Relaxed structures from a DFT study of an adlayer of HCOO on Pt(111)

They can include metastable forms and reference structures, such as a clean host or a free molecule. Learned potentials proposed many of the starting structures, and made any amorphous part.

A slab (C9H9O18Pt76), relaxed in rev-vdW-DF2 with the first 38 atoms held:
112
Lattice="12.1874 0 0 -6.0937 10.5546 0 0 0 25" pbc="T T F"
Pt 0 0 6
Pt 4.811 0.555 6
Pt 9.622 1.111 6
Pt 2.245 1.667 6
Pt 7.056 2.222 6
Pt -0.321 2.777 6
Pt 4.49 3.333 6
Pt 9.301 3.889 6
Pt 1.924 4.444 6
Pt 6.735 5 6
Pt -0.641 5.555 6
Pt 4.169 6.111 6
Pt -3.207 6.666 6
Pt 1.604 7.222 6
Pt 6.414 7.777 6
Pt -0.962 8.333 6
Pt 3.849 8.888 6
Pt -3.528 9.444 6
Pt 1.283 9.999 6
Pt 3.207 0.37 8.283
Pt 8.018 0.926 8.283
Pt 0.641 1.481 8.283
Pt 5.452 2.037 8.283
Pt 10.263 2.592 8.283
Pt 2.886 3.148 8.283
Pt 7.697 3.703 8.283
Pt 0.321 4.259 8.283
Pt 5.132 4.814 8.283
Pt -2.245 5.37 8.283
Pt 2.566 5.925 8.283
Pt 7.377 6.481 8.283
Pt 0 7.036 8.283
Pt 4.811 7.592 8.283
Pt -2.566 8.147 8.283
Pt 2.245 8.703 8.283
Pt -5.132 9.258 8.283
Pt -0.321 9.814 8.283
Pt 4.49 10.369 8.283
Pt 3.824 1.845 10.545
Pt 8.676 2.437 10.544
Pt 1.295 2.981 10.546
Pt -1.263 4.058 10.547
Pt 0.949 5.735 10.547
Pt 5.779 6.271 10.493
Pt -4.142 7.974 10.492
Pt 0.669 8.493 10.546
Pt 5.435 9.085 10.493
Pt 1.592 0.177 10.573
Pt 6.421 0.74 10.561
Pt 11.214 1.293 10.572
Pt 6.112 3.498 10.576
Pt 3.546 4.613 10.572
Pt 8.349 5.204 10.573
Pt -1.59 6.869 10.572
Pt 3.229 7.392 10.573
Pt -1.907 9.649 10.577
Pt 2.871 10.183 10.576
Pt 6.425 7.783 12.688
Pt 4.803 0.582 12.843
Pt 9.616 1.125 12.841
Pt 2.212 1.666 12.839
Pt 7.095 2.244 12.843
Pt -0.317 2.772 12.836
Pt 4.511 3.32 12.844
Pt 9.328 3.946 12.839
Pt 1.953 4.45 12.838
Pt 6.772 5.03 12.84
Pt -0.635 5.574 12.838
Pt 4.24 6.107 12.84
Pt -3.212 6.739 12.841
Pt 1.643 7.194 12.839
Pt -0.935 8.358 12.843
Pt 3.865 8.869 12.84
Pt -3.545 9.461 12.843
Pt 1.292 9.982 12.844
Pt 6.067 10.514 12.841
O 4.741 0.808 14.948
O 9.409 1.224 14.948
O 1.964 1.712 14.942
O 7.324 2.167 14.946
O -0.129 2.635 14.944
O 9.492 4.117 14.942
O 1.963 4.675 14.945
O 6.618 5.126 14.942
O -0.848 5.469 14.947
O 1.719 6.951 14.943
O -0.743 8.47 14.949
O 4.03 8.933 14.941
O -3.564 9.275 14.945
O 1.115 9.807 14.948
O 4.513 3.085 14.952
O 4.531 6.066 14.965
O -3.339 6.997 14.966
O 5.888 10.271 14.967
C 8.368 1.701 15.481
C 4.619 1.945 15.483
C 0.914 2.163 15.477
C -1.778 4.799 15.478
C 5.576 5.584 15.486
C 1.85 5.816 15.477
C -3.445 8.142 15.488
C 0.191 9.133 15.482
C 4.95 9.604 15.487
H 8.371 1.711 16.588
H 4.603 1.941 16.591
H 0.906 2.14 16.584
H -1.794 4.814 16.586
H 5.587 5.573 16.595
H 1.87 5.82 16.585
H -3.446 8.156 16.597
H 0.2 9.121 16.59
H 4.935 9.595 16.595

A slab (C9H9O18Pt76), relaxed in rev-vdW-DF2 with the first 38 atoms held:
112
Lattice="12.1874 0 0 -6.0937 10.5546 0 0 0 25" pbc="T T F"
Pt 0 0 6
Pt 4.811 0.555 6
Pt 9.622 1.111 6
Pt 2.245 1.667 6
Pt 7.056 2.222 6
Pt -0.321 2.777 6
Pt 4.49 3.333 6
Pt 9.301 3.889 6
Pt 1.924 4.444 6
Pt 6.735 5 6
Pt -0.641 5.555 6
Pt 4.169 6.111 6
Pt -3.207 6.666 6
Pt 1.604 7.222 6
Pt 6.414 7.777 6
Pt -0.962 8.333 6
Pt 3.849 8.888 6
Pt -3.528 9.444 6
Pt 1.283 9.999 6
Pt 3.207 0.37 8.283
Pt 8.018 0.926 8.283
Pt 0.641 1.481 8.283
Pt 5.452 2.037 8.283
Pt 10.263 2.592 8.283
Pt 2.886 3.148 8.283
Pt 7.697 3.703 8.283
Pt 0.321 4.259 8.283
Pt 5.132 4.814 8.283
Pt -2.245 5.37 8.283
Pt 2.566 5.925 8.283
Pt 7.377 6.481 8.283
Pt 0 7.036 8.283
Pt 4.811 7.592 8.283
Pt -2.566 8.147 8.283
Pt 2.245 8.703 8.283
Pt -5.132 9.258 8.283
Pt -0.321 9.814 8.283
Pt 4.49 10.369 8.283
Pt 11.21 1.307 10.535
Pt 3.878 1.822 10.546
Pt 8.642 2.405 10.491
Pt -1.252 4.067 10.523
Pt 8.304 5.202 10.521
Pt 0.952 5.737 10.545
Pt 5.778 6.332 10.547
Pt -1.592 6.867 10.537
Pt -4.157 7.956 10.55
Pt -1.942 9.621 10.546
Pt 2.898 10.188 10.536
Pt 1.605 0.203 10.568
Pt 6.43 0.711 10.577
Pt 1.31 2.97 10.571
Pt 6.085 3.507 10.573
Pt 3.542 4.626 10.558
Pt 3.223 7.396 10.579
Pt 0.662 8.501 10.566
Pt 5.453 9.1 10.586
Pt 9.288 3.908 12.705
Pt -0.007 0.085 12.849
Pt 4.853 0.514 12.843
Pt 9.603 1.177 12.822
Pt 2.279 1.689 12.839
Pt 7.063 2.244 12.835
Pt -0.334 2.818 12.836
Pt 4.504 3.312 12.842
Pt 1.932 4.463 12.834
Pt 6.745 5.013 12.835
Pt -0.676 5.55 12.827
Pt 4.213 6.129 12.846
Pt -3.212 6.661 12.826
Pt 1.618 7.196 12.845
Pt 6.429 7.838 12.843
Pt -0.948 8.325 12.831
Pt -3.533 9.458 12.838
Pt 1.334 9.98 12.845
Pt 3.878 8.922 12.851
O 2.491 1.78 14.943
O 7.225 2.265 14.931
O -0.274 2.637 14.935
O 4.34 3.127 14.943
O 1.867 4.664 14.939
O 6.552 5.092 14.934
O -0.953 5.53 14.944
O 4.458 6.025 14.945
O -3.049 6.448 14.945
O 6.595 8 14.945
O -0.97 8.524 14.94
O 3.711 8.962 14.94
O -3.738 9.34 14.948
O 4.929 0.25 14.95
O -0.085 0.353 14.953
O 9.373 1.485 14.981
O 1.605 6.935 14.953
O 1.583 9.806 14.973
C -0.174 1.501 15.475
C 8.305 1.925 15.488
C 3.422 2.445 15.477
C 5.509 5.558 15.471
C 1.729 5.795 15.481
C -2.005 5.978 15.478
C -4.672 8.677 15.48
C 2.644 9.35 15.489
C -1.064 9.663 15.478
H -0.165 1.511 16.583
H 8.305 2.029 16.593
H 3.436 2.426 16.584
H 5.516 5.558 16.578
H 1.712 5.785 16.588
H -2.02 5.941 16.586
H -4.687 8.691 16.588
H 2.646 9.294 16.596
H -1.055 9.659 16.586

A slab (C9H9O18Pt76), relaxed in rev-vdW-DF2 with the first 38 atoms held:
112
Lattice="12.1874 0 0 -6.0937 10.5546 0 0 0 25" pbc="T T F"
Pt 0 0 6
Pt 4.811 0.555 6
Pt 9.622 1.111 6
Pt 2.245 1.667 6
Pt 7.056 2.222 6
Pt -0.321 2.777 6
Pt 4.49 3.333 6
Pt 9.301 3.889 6
Pt 1.924 4.444 6
Pt 6.735 5 6
Pt -0.641 5.555 6
Pt 4.169 6.111 6
Pt -3.207 6.666 6
Pt 1.604 7.222 6
Pt 6.414 7.777 6
Pt -0.962 8.333 6
Pt 3.849 8.888 6
Pt -3.528 9.444 6
Pt 1.283 9.999 6
Pt 3.207 0.37 8.283
Pt 8.018 0.926 8.283
Pt 0.641 1.481 8.283
Pt 5.452 2.037 8.283
Pt 10.263 2.592 8.283
Pt 2.886 3.148 8.283
Pt 7.697 3.703 8.283
Pt 0.321 4.259 8.283
Pt 5.132 4.814 8.283
Pt -2.245 5.37 8.283
Pt 2.566 5.925 8.283
Pt 7.377 6.481 8.283
Pt 0 7.036 8.283
Pt 4.811 7.592 8.283
Pt -2.566 8.147 8.283
Pt 2.245 8.703 8.283
Pt -5.132 9.258 8.283
Pt -0.321 9.814 8.283
Pt 4.49 10.369 8.283
Pt 1.619 0.153 10.544
Pt 3.82 1.827 10.542
Pt 6.084 3.51 10.534
Pt -1.283 4.076 10.491
Pt 3.54 4.593 10.547
Pt 0.994 5.749 10.515
Pt -1.616 6.887 10.518
Pt -4.203 7.947 10.55
Pt 0.664 8.553 10.54
Pt 5.463 9.086 10.544
Pt 2.914 10.169 10.547
Pt 6.432 0.766 10.577
Pt 11.221 1.301 10.57
Pt 8.667 2.415 10.555
Pt 1.273 2.966 10.569
Pt 8.35 5.19 10.577
Pt 5.761 6.27 10.582
Pt 3.213 7.397 10.569
Pt -1.901 9.634 10.587
Pt -0.628 5.585 12.71
Pt 12.183 0.004 12.83
Pt 4.818 0.54 12.848
Pt 9.636 1.126 12.838
Pt 2.21 1.642 12.832
Pt 7.083 2.276 12.842
Pt -0.332 2.826 12.831
Pt 4.477 3.28 12.829
Pt 9.347 3.948 12.831
Pt 1.902 4.439 12.836
Pt 6.731 5.008 12.846
Pt 4.141 6.055 12.848
Pt -3.188 6.683 12.844
Pt 1.596 7.229 12.828
Pt 6.39 7.757 12.84
Pt -0.922 8.339 12.838
Pt 3.86 8.868 12.836
Pt -3.519 9.415 12.84
Pt 1.314 10.044 12.841
O 0.141 0.154 14.937
O 4.779 0.705 14.935
O 9.479 0.978 14.944
O 1.986 1.505 14.94
O -0.49 3.007 14.945
O 2.031 4.556 14.934
O 6.795 4.846 14.932
O -3.21 6.875 14.942
O 6.145 7.791 14.941
O 4.055 8.723 14.941
O -3.48 9.152 14.949
O 7.15 2.584 14.97
O 4.412 2.965 14.957
O 9.629 3.974 14.952
O 3.932 5.836 14.953
O 1.382 7.312 14.951
O -0.706 8.239 14.951
O 1.511 10.214 14.951
C 8.545 0.316 15.48
C 1.061 0.834 15.473
C 4.556 1.822 15.477
C -1.516 3.504 15.484
C 7.011 3.732 15.483
C 2.981 5.189 15.475
C 0.347 7.794 15.486
C -3.349 8.011 15.477
C 5.095 8.245 15.475
H 8.551 0.312 16.588
H 1.052 0.843 16.581
H 4.493 1.794 16.583
H -1.493 3.543 16.592
H 7.074 3.769 16.589
H 2.979 5.174 16.582
H 0.357 7.823 16.594
H -3.353 8.005 16.584
H 5.085 8.219 16.582

A slab (C9H9O18Pt76), relaxed in rev-vdW-DF2 with the first 38 atoms held:
112
Lattice="12.1874 0 0 -6.0937 10.5546 0 0 0 25" pbc="T T F"
Pt 0 0 6
Pt 4.811 0.555 6
Pt 9.622 1.111 6
Pt 2.245 1.667 6
Pt 7.056 2.222 6
Pt -0.321 2.777 6
Pt 4.49 3.333 6
Pt 9.301 3.889 6
Pt 1.924 4.444 6
Pt 6.735 5 6
Pt -0.641 5.555 6
Pt 4.169 6.111 6
Pt -3.207 6.666 6
Pt 1.604 7.222 6
Pt 6.414 7.777 6
Pt -0.962 8.333 6
Pt 3.849 8.888 6
Pt -3.528 9.444 6
Pt 1.283 9.999 6
Pt 3.207 0.37 8.283
Pt 8.018 0.926 8.283
Pt 0.641 1.481 8.283
Pt 5.452 2.037 8.283
Pt 10.263 2.592 8.283
Pt 2.886 3.148 8.283
Pt 7.697 3.703 8.283
Pt 0.321 4.259 8.283
Pt 5.132 4.814 8.283
Pt -2.245 5.37 8.283
Pt 2.566 5.925 8.283
Pt 7.377 6.481 8.283
Pt 0 7.036 8.283
Pt 4.811 7.592 8.283
Pt -2.566 8.147 8.283
Pt 2.245 8.703 8.283
Pt -5.132 9.258 8.283
Pt -0.321 9.814 8.283
Pt 4.49 10.369 8.283
Pt 1.598 0.217 10.547
Pt 3.853 1.829 10.524
Pt 1.254 2.966 10.539
Pt 6.119 3.512 10.489
Pt -1.275 4.105 10.545
Pt 3.526 4.654 10.522
Pt 0.967 5.732 10.546
Pt 3.187 7.401 10.549
Pt -4.161 7.973 10.532
Pt -1.946 9.633 10.544
Pt 2.917 10.151 10.547
Pt 6.433 0.745 10.56
Pt 11.218 1.279 10.583
Pt 8.682 2.396 10.562
Pt 8.359 5.176 10.579
Pt 5.791 6.277 10.556
Pt -1.607 6.877 10.589
Pt 0.639 8.536 10.567
Pt 5.475 9.047 10.576
Pt 4.504 3.344 12.711
Pt -0.002 0.009 12.848
Pt 4.806 0.6 12.832
Pt 9.628 1.084 12.847
Pt 2.261 1.727 12.823
Pt 7.049 2.233 12.827
Pt -0.327 2.794 12.836
Pt 9.331 3.899 12.846
Pt 1.946 4.46 12.822
Pt 6.737 4.956 12.835
Pt -0.632 5.609 12.843
Pt 4.189 6.088 12.832
Pt -3.189 6.684 12.849
Pt 1.592 7.233 12.835
Pt 6.455 7.747 12.84
Pt 3.881 8.837 12.845
Pt -3.552 9.489 12.829
Pt 1.313 10.013 12.836
Pt -0.976 8.411 12.851
O 4.847 0.412 14.933
O 9.462 0.896 14.947
O 2.344 1.989 14.946
O 6.933 2.416 14.947
O -0.545 2.875 14.945
O 2.067 4.257 14.941
O -0.469 5.773 14.946
O 4.145 6.265 14.93
O -3.368 6.695 14.937
O 1.379 7.123 14.943
O 3.952 8.55 14.948
O 1.519 10.105 14.941
O -5.924 10.53 14.935
O 9.545 3.794 14.95
O 6.647 4.683 14.96
O 6.687 7.527 14.964
O -1.056 8.682 14.951
O -3.792 9.697 14.96
C 8.544 0.211 15.479
C 2.213 3.125 15.479
C -1.593 3.334 15.481
C 6.781 3.545 15.489
C 0.449 6.458 15.478
C 7.745 7.069 15.482
C 4.047 7.402 15.47
C -1.153 9.83 15.473
C -4.848 10.155 15.479
H 8.559 0.188 16.586
H 2.243 3.131 16.587
H -1.592 3.331 16.588
H 6.749 3.534 16.597
H 0.435 6.478 16.585
H 7.738 6.996 16.588
H 4.047 7.392 16.578
H -1.156 9.838 16.581
H -4.841 10.229 16.584

A slab (C10H10O20Pt76), relaxed in rev-vdW-DF2 with the first 38 atoms held:
116
Lattice="12.1874 0 0 -6.0937 10.5546 0 0 0 25" pbc="T T F"
Pt 0 0 6
Pt 4.811 0.555 6
Pt 9.622 1.111 6
Pt 2.245 1.667 6
Pt 7.056 2.222 6
Pt -0.321 2.777 6
Pt 4.49 3.333 6
Pt 9.301 3.889 6
Pt 1.924 4.444 6
Pt 6.735 5 6
Pt -0.641 5.555 6
Pt 4.169 6.111 6
Pt -3.207 6.666 6
Pt 1.604 7.222 6
Pt 6.414 7.777 6
Pt -0.962 8.333 6
Pt 3.849 8.888 6
Pt -3.528 9.444 6
Pt 1.283 9.999 6
Pt 3.207 0.37 8.283
Pt 8.018 0.926 8.283
Pt 0.641 1.481 8.283
Pt 5.452 2.037 8.283
Pt 10.263 2.592 8.283
Pt 2.886 3.148 8.283
Pt 7.697 3.703 8.283
Pt 0.321 4.259 8.283
Pt 5.132 4.814 8.283
Pt -2.245 5.37 8.283
Pt 2.566 5.925 8.283
Pt 7.377 6.481 8.283
Pt 0 7.036 8.283
Pt 4.811 7.592 8.283
Pt -2.566 8.147 8.283
Pt 2.245 8.703 8.283
Pt -5.132 9.258 8.283
Pt -0.321 9.814 8.283
Pt 4.49 10.369 8.283
Pt 1.606 0.19 10.528
Pt 6.43 0.703 10.534
Pt 11.209 1.306 10.52
Pt 8.628 2.395 10.529
Pt 3.497 4.631 10.536
Pt 8.355 5.165 10.534
Pt 5.779 6.302 10.546
Pt 0.618 8.506 10.538
Pt 5.473 9.093 10.528
Pt 3.863 1.861 10.555
Pt 1.296 2.956 10.566
Pt 6.087 3.527 10.551
Pt -1.268 4.067 10.566
Pt 0.959 5.77 10.552
Pt -1.614 6.842 10.619
Pt 3.221 7.401 10.557
Pt -4.159 7.97 10.587
Pt -1.921 9.628 10.581
Pt 2.911 10.168 10.561
Pt 0.005 0.034 12.802
Pt 4.83 0.546 12.819
Pt 9.601 1.115 12.817
Pt 2.261 1.681 12.838
Pt 7.012 2.216 12.809
Pt -0.328 2.778 12.825
Pt 4.45 3.364 12.824
Pt 9.289 3.858 12.817
Pt 1.866 4.466 12.841
Pt 6.719 4.988 12.812
Pt 4.149 6.109 12.823
Pt 1.592 7.25 12.827
Pt 6.408 7.795 12.828
Pt 3.885 8.897 12.823
Pt 1.295 9.981 12.806
Pt -0.674 5.565 12.873
Pt -3.253 6.633 12.861
Pt -1.044 8.297 12.923
Pt -3.539 9.457 12.851
O -0.074 0.26 14.929
O 5.05 0.68 14.907
O 9.458 1.321 14.922
O 2.436 1.44 14.943
O 6.819 2.113 14.916
O -0.231 2.537 14.942
O 4.369 3.593 14.922
O 9.274 3.601 14.923
O 1.632 4.592 14.948
O 6.859 5.062 14.919
O 4.151 5.87 14.925
O -3.485 6.403 14.923
O 1.683 7.508 14.908
O 6.24 7.907 14.928
O -0.808 8.516 14.936
O 4.139 8.803 14.924
O -3.517 9.708 14.931
O 1.516 9.795 14.873
O -0.486 5.462 14.955
C 1.584 8.66 15.429
C 2.578 0.297 15.468
C -0.148 1.395 15.471
C 5.943 1.38 15.454
C 9.303 2.457 15.454
C 4.247 4.729 15.458
C 0.583 5.045 15.486
C 7.784 5.725 15.461
C 5.187 8.357 15.463
H -2.387 7.657 15.946
C -1.456 8.227 16.039
H 1.577 8.678 16.532
H 2.7 0.289 16.569
H 5.955 1.345 16.56
H -0.141 1.39 16.58
H 9.208 2.449 16.557
H 4.223 4.723 16.565
H 0.594 5.078 16.592
H 7.797 5.716 16.568
H 5.188 8.364 16.57
O -0.989 8.592 17.12

A slab (C10H10O20Pt76), relaxed in rev-vdW-DF2 with the first 38 atoms held:
116
Lattice="12.1874 0 0 -6.0937 10.5546 0 0 0 25" pbc="T T F"
Pt 0 0 6
Pt 4.811 0.555 6
Pt 9.622 1.111 6
Pt 2.245 1.667 6
Pt 7.056 2.222 6
Pt -0.321 2.777 6
Pt 4.49 3.333 6
Pt 9.301 3.889 6
Pt 1.924 4.444 6
Pt 6.735 5 6
Pt -0.641 5.555 6
Pt 4.169 6.111 6
Pt -3.207 6.666 6
Pt 1.604 7.222 6
Pt 6.414 7.777 6
Pt -0.962 8.333 6
Pt 3.849 8.888 6
Pt -3.528 9.444 6
Pt 1.283 9.999 6
Pt 3.207 0.37 8.283
Pt 8.018 0.926 8.283
Pt 0.641 1.481 8.283
Pt 5.452 2.037 8.283
Pt 10.263 2.592 8.283
Pt 2.886 3.148 8.283
Pt 7.697 3.703 8.283
Pt 0.321 4.259 8.283
Pt 5.132 4.814 8.283
Pt -2.245 5.37 8.283
Pt 2.566 5.925 8.283
Pt 7.377 6.481 8.283
Pt 0 7.036 8.283
Pt 4.811 7.592 8.283
Pt -2.566 8.147 8.283
Pt 2.245 8.703 8.283
Pt -5.132 9.258 8.283
Pt -0.321 9.814 8.283
Pt 4.49 10.369 8.283
Pt 1.626 0.15 10.531
Pt 6.446 0.729 10.534
Pt 11.241 1.286 10.53
Pt 3.841 1.849 10.547
Pt 3.536 4.646 10.527
Pt 8.303 5.187 10.532
Pt 0.983 5.716 10.534
Pt 5.775 6.334 10.546
Pt -1.591 6.849 10.541
Pt -1.89 9.646 10.532
Pt 2.911 10.209 10.541
Pt 8.649 2.429 10.576
Pt 1.269 2.945 10.561
Pt 6.068 3.518 10.559
Pt -1.288 4.085 10.558
Pt 3.207 7.406 10.587
Pt -4.153 7.952 10.571
Pt 0.654 8.507 10.56
Pt 5.451 9.075 10.616
Pt 0.027 0.017 12.839
Pt 4.854 0.583 12.815
Pt 9.636 1.154 12.83
Pt 2.253 1.635 12.814
Pt 7.06 2.244 12.839
Pt -0.326 2.79 12.835
Pt 4.466 3.346 12.818
Pt 9.279 3.926 12.826
Pt 1.94 4.427 12.814
Pt 6.708 5.028 12.817
Pt -0.605 5.553 12.821
Pt -3.194 6.655 12.811
Pt 1.625 7.203 12.843
Pt -0.925 8.342 12.82
Pt -3.465 9.418 12.81
Pt 1.316 10.004 12.82
Pt 4.191 6.153 12.854
Pt 6.416 7.842 12.922
Pt 3.857 8.924 12.865
O 0.283 0.095 14.93
O 5.061 0.727 14.918
O 9.784 1.336 14.931
O 2.12 1.444 14.923
O 6.866 2.138 14.923
O -0.589 2.737 14.941
O 4.164 3.338 14.938
O 9.178 4.133 14.916
O 2.076 4.256 14.917
O 6.469 5.022 14.91
O -0.4 5.648 14.92
O -3.101 6.41 14.897
O 1.43 7.021 14.941
O 6.84 7.757 14.919
O -1.115 8.426 14.92
O 3.557 8.989 14.937
O -3.196 9.357 14.895
O 1.469 9.905 14.927
O 4.445 6.095 14.959
C 9.12 5.28 15.448
C -2.169 8.883 15.449
C 1.24 0.725 15.466
C 5.963 1.432 15.453
C 10.66 2.072 15.468
C 3.093 3.751 15.463
C 5.478 5.566 15.468
C 0.513 6.328 15.465
C 2.506 9.442 15.472
H 5.283 8.693 15.894
C 6.285 8.256 16.002
H 1.298 0.635 16.568
H 5.962 1.434 16.56
H 10.607 2.128 16.573
H 3.046 3.678 16.568
H 9.093 5.292 16.553
H 5.516 5.583 16.575
H 0.512 6.313 16.572
H -2.202 8.864 16.554
H 2.499 9.426 16.578
O 6.871 8.165 17.081

A slab (C10H10O20Pt76), relaxed in rev-vdW-DF2 with the first 38 atoms held:
116
Lattice="12.1874 0 0 -6.0937 10.5546 0 0 0 25" pbc="T T F"
Pt 0 0 6
Pt 4.811 0.555 6
Pt 9.622 1.111 6
Pt 2.245 1.667 6
Pt 7.056 2.222 6
Pt -0.321 2.777 6
Pt 4.49 3.333 6
Pt 9.301 3.889 6
Pt 1.924 4.444 6
Pt 6.735 5 6
Pt -0.641 5.555 6
Pt 4.169 6.111 6
Pt -3.207 6.666 6
Pt 1.604 7.222 6
Pt 6.414 7.777 6
Pt -0.962 8.333 6
Pt 3.849 8.888 6
Pt -3.528 9.444 6
Pt 1.283 9.999 6
Pt 3.207 0.37 8.283
Pt 8.018 0.926 8.283
Pt 0.641 1.481 8.283
Pt 5.452 2.037 8.283
Pt 10.263 2.592 8.283
Pt 2.886 3.148 8.283
Pt 7.697 3.703 8.283
Pt 0.321 4.259 8.283
Pt 5.132 4.814 8.283
Pt -2.245 5.37 8.283
Pt 2.566 5.925 8.283
Pt 7.377 6.481 8.283
Pt 0 7.036 8.283
Pt 4.811 7.592 8.283
Pt -2.566 8.147 8.283
Pt 2.245 8.703 8.283
Pt -5.132 9.258 8.283
Pt -0.321 9.814 8.283
Pt 4.49 10.369 8.283
Pt 6.383 0.731 10.539
Pt 11.242 1.319 10.539
Pt 3.846 1.86 10.528
Pt -1.3 4.065 10.531
Pt 3.546 4.655 10.537
Pt 8.349 5.197 10.531
Pt 5.788 6.268 10.537
Pt -1.586 6.838 10.549
Pt -4.199 7.954 10.528
Pt 0.653 8.538 10.533
Pt 1.598 0.161 10.574
Pt 8.657 2.388 10.556
Pt 1.307 2.95 10.568
Pt 6.097 3.493 10.575
Pt 0.976 5.724 10.553
Pt 3.201 7.417 10.593
Pt 5.436 9.074 10.58
Pt -1.933 9.605 10.553
Pt 2.896 10.185 10.575
Pt 12.167 0.011 12.842
Pt 4.77 0.544 12.819
Pt 9.651 1.118 12.828
Pt 2.24 1.651 12.838
Pt 7.04 2.186 12.841
Pt -0.291 2.814 12.822
Pt 4.493 3.336 12.834
Pt 9.286 3.878 12.815
Pt 1.966 4.458 12.832
Pt 6.746 4.967 12.822
Pt -0.653 5.54 12.815
Pt 4.185 6.136 12.838
Pt -3.218 6.658 12.808
Pt 1.574 7.22 12.829
Pt 6.371 7.782 12.822
Pt -0.973 8.335 12.81
Pt -3.572 9.405 12.828
Pt 1.271 10.017 12.827
Pt 3.782 8.869 12.934
O 12.025 0.223 14.899
O 4.525 0.562 14.922
O 9.939 1.192 14.894
O 2.407 1.433 14.931
O 7.064 1.939 14.943
O -0.248 3.072 14.921
O 4.317 3.485 14.938
O 9.075 3.943 14.915
O 2.233 4.437 14.935
O 6.961 4.812 14.927
O -0.664 5.315 14.919
O 4.46 6.224 14.94
O -3.206 6.867 14.915
O 1.257 7.24 14.894
O 6.282 7.596 14.919
O -0.784 8.261 14.909
O -3.556 9.126 14.921
O 1.242 10.228 14.922
O 3.847 9.104 15.001
C 10.977 0.697 15.432
C 0.236 7.746 15.441
C 7.223 0.804 15.474
C 3.449 0.949 15.458
C 3.291 4 15.468
C -0.453 4.194 15.458
C 8.018 4.368 15.457
C 5.412 6.867 15.466
C -3.382 7.996 15.453
H 2.867 7.655 16.084
C 3.337 8.648 16.116
H 10.978 0.705 16.535
H 0.244 7.736 16.548
H 7.273 0.791 16.579
H 3.418 0.868 16.562
H 3.317 4.064 16.574
H -0.446 4.195 16.565
H 8.016 4.347 16.564
H 5.472 6.807 16.569
H -3.381 7.996 16.561
O 3.434 9.293 17.163

A slab (C10H10O20Pt76), relaxed in rev-vdW-DF2 with the first 38 atoms held:
116
Lattice="12.1874 0 0 -6.0937 10.5546 0 0 0 25" pbc="T T F"
Pt 0 0 6
Pt 4.811 0.555 6
Pt 9.622 1.111 6
Pt 2.245 1.667 6
Pt 7.056 2.222 6
Pt -0.321 2.777 6
Pt 4.49 3.333 6
Pt 9.301 3.889 6
Pt 1.924 4.444 6
Pt 6.735 5 6
Pt -0.641 5.555 6
Pt 4.169 6.111 6
Pt -3.207 6.666 6
Pt 1.604 7.222 6
Pt 6.414 7.777 6
Pt -0.962 8.333 6
Pt 3.849 8.888 6
Pt -3.528 9.444 6
Pt 1.283 9.999 6
Pt 3.207 0.37 8.283
Pt 8.018 0.926 8.283
Pt 0.641 1.481 8.283
Pt 5.452 2.037 8.283
Pt 10.263 2.592 8.283
Pt 2.886 3.148 8.283
Pt 7.697 3.703 8.283
Pt 0.321 4.259 8.283
Pt 5.132 4.814 8.283
Pt -2.245 5.37 8.283
Pt 2.566 5.925 8.283
Pt 7.377 6.481 8.283
Pt 0 7.036 8.283
Pt 4.811 7.592 8.283
Pt -2.566 8.147 8.283
Pt 2.245 8.703 8.283
Pt -5.132 9.258 8.283
Pt -0.321 9.814 8.283
Pt 4.49 10.369 8.283
Pt 1.608 0.188 10.525
Pt 6.433 0.709 10.54
Pt 11.204 1.3 10.518
Pt 8.629 2.396 10.528
Pt 3.503 4.635 10.535
Pt 8.36 5.169 10.54
Pt 0.964 5.769 10.544
Pt 5.784 6.306 10.548
Pt 0.616 8.509 10.55
Pt 5.47 9.092 10.527
Pt 3.868 1.865 10.552
Pt 1.298 2.954 10.559
Pt 6.092 3.539 10.557
Pt -1.27 4.057 10.552
Pt -1.612 6.833 10.6
Pt 3.222 7.404 10.557
Pt -4.156 7.973 10.585
Pt -1.911 9.63 10.595
Pt 2.899 10.168 10.576
Pt 0 0.031 12.796
Pt 4.836 0.578 12.829
Pt 9.581 1.11 12.825
Pt 2.269 1.687 12.829
Pt 7.026 2.239 12.806
Pt -0.323 2.76 12.81
Pt 4.472 3.386 12.825
Pt 9.298 3.871 12.813
Pt 1.89 4.461 12.831
Pt 6.752 5.027 12.831
Pt -0.656 5.549 12.837
Pt 4.167 6.121 12.823
Pt 1.594 7.237 12.827
Pt 6.415 7.813 12.829
Pt 3.87 8.905 12.829
Pt -3.526 9.471 12.849
Pt 1.278 9.972 12.847
Pt -3.211 6.666 12.858
Pt -1.007 8.356 12.927
O -0.094 0.247 14.925
O 5.051 0.773 14.925
O 9.437 1.332 14.932
O 2.409 1.45 14.936
O 6.838 2.178 14.914
O -0.242 2.521 14.928
O 4.4 3.617 14.927
O 9.295 3.617 14.913
O 1.67 4.562 14.926
O 6.946 5.148 14.936
O -0.486 5.323 14.898
O 4.176 5.892 14.925
O -3.414 6.527 14.924
O 1.706 7.45 14.914
O -1.023 7.88 14.912
O 6.224 7.934 14.928
O 4.115 8.812 14.927
O -3.549 9.716 14.927
O 1.381 9.715 14.952
C 0.584 4.954 15.449
C 2.516 0.306 15.462
C -0.173 1.383 15.464
C 5.944 1.483 15.464
C 9.307 2.478 15.453
C 4.279 4.754 15.462
C 7.866 5.839 15.465
C 5.17 8.373 15.464
C 1.589 8.578 15.469
C -1.22 8.51 16.045
H -1.41 9.59 15.982
H 2.582 0.298 16.568
H -0.181 1.382 16.573
H 5.94 1.493 16.57
H 9.219 2.484 16.557
H 4.261 4.752 16.569
H 0.566 4.976 16.555
H 7.885 5.846 16.571
H 5.172 8.378 16.571
H 1.652 8.566 16.573
O -1.134 7.91 17.114
